Relaxed structures: P-3m1 Ni2In3(0001) on P63/mmc BN(0001)

1 cell of Ni2In3(0001) on 3 of BN(0001), with [2-1-10] along [1-100]; the film is strained by −1.0% and −1.0% in the plane and +0.8% along its normal. The learned potential PET-MAD placed the film on the substrate, for up to three pairs of terminations. DFT then relaxed up to 6 Å on each side of the interface, with the rest of the substrate held and the rest of the film rigid, and the same atoms of each slab alone.

The interface (18 B, 9 In, 18 N and 6 Ni atoms), relaxed in r2SCAN+rVV10:
51
Lattice="0 4.3341 0 -3.7534 -2.1671 0 0 0 48" pbc="T T F"
B -3.737 -0.722 6.896
N -3.737 0.723 6.895
N -1.235 0.723 6.895
B -2.486 1.445 6.896
N -2.486 2.89 6.895
B -1.234 3.612 6.896
B -1.261 0.713 10.218
N -2.512 1.436 10.218
N -0.01 1.436 10.218
B -2.512 2.88 10.218
B -0.01 2.88 10.218
N -1.261 3.603 10.218
N -2.502 -1.445 13.587
B -1.251 -0.722 13.587
N -1.251 0.722 13.587
B -2.502 1.445 13.587
B 0 1.445 13.587
N 0 2.889 13.587
B -2.502 -1.445 16.823
N -1.251 -0.722 16.823
B -1.251 0.722 16.823
N -2.502 1.445 16.823
N 0 1.445 16.823
B 0 2.889 16.823
B -3.744 -0.733 20.14
N -3.744 0.712 20.139
N -1.242 0.712 20.14
B -2.493 1.434 20.14
N -2.493 2.879 20.14
B -1.242 3.601 20.14
N -3.735 -0.761 23.442
B -3.736 0.683 23.448
B -1.233 0.683 23.446
N -2.484 1.405 23.446
B -2.483 2.851 23.442
N -1.232 3.573 23.441
In -2.72 2.723 26.82
Ni -0.219 2.721 27.859
In -1.468 0.558 28.621
Ni -2.714 2.733 29.485
In -0.217 2.724 30.515
In -2.718 2.727 32.107
Ni -0.215 2.726 33.229
In -1.467 0.559 33.982
Ni -2.717 2.727 34.736
In -0.216 2.726 35.858
In -2.716 2.726 37.416
Ni -0.212 2.725 38.46
In -1.463 0.557 39.322
Ni -2.71 2.727 40.054
In -0.206 2.725 41.141

The strained slab of P-3m1 Ni2In3(0001) alone (9 In and 6 Ni atoms), relaxed in r2SCAN+rVV10:
15
Lattice="0 4.3341 0 -3.7534 -2.1671 0 0 0 28" pbc="T T F"
In -2.719 2.722 6.833
Ni -0.217 2.721 7.893
In -1.468 0.556 8.645
Ni -2.716 2.728 9.5
In -0.218 2.722 10.539
In -2.72 2.725 12.124
Ni -0.217 2.724 13.246
In -1.468 0.557 13.999
Ni -2.719 2.725 14.753
In -0.217 2.724 15.875
In -2.718 2.724 17.434
Ni -0.213 2.723 18.477
In -1.465 0.555 19.34
Ni -2.712 2.725 20.071
In -0.208 2.724 21.158
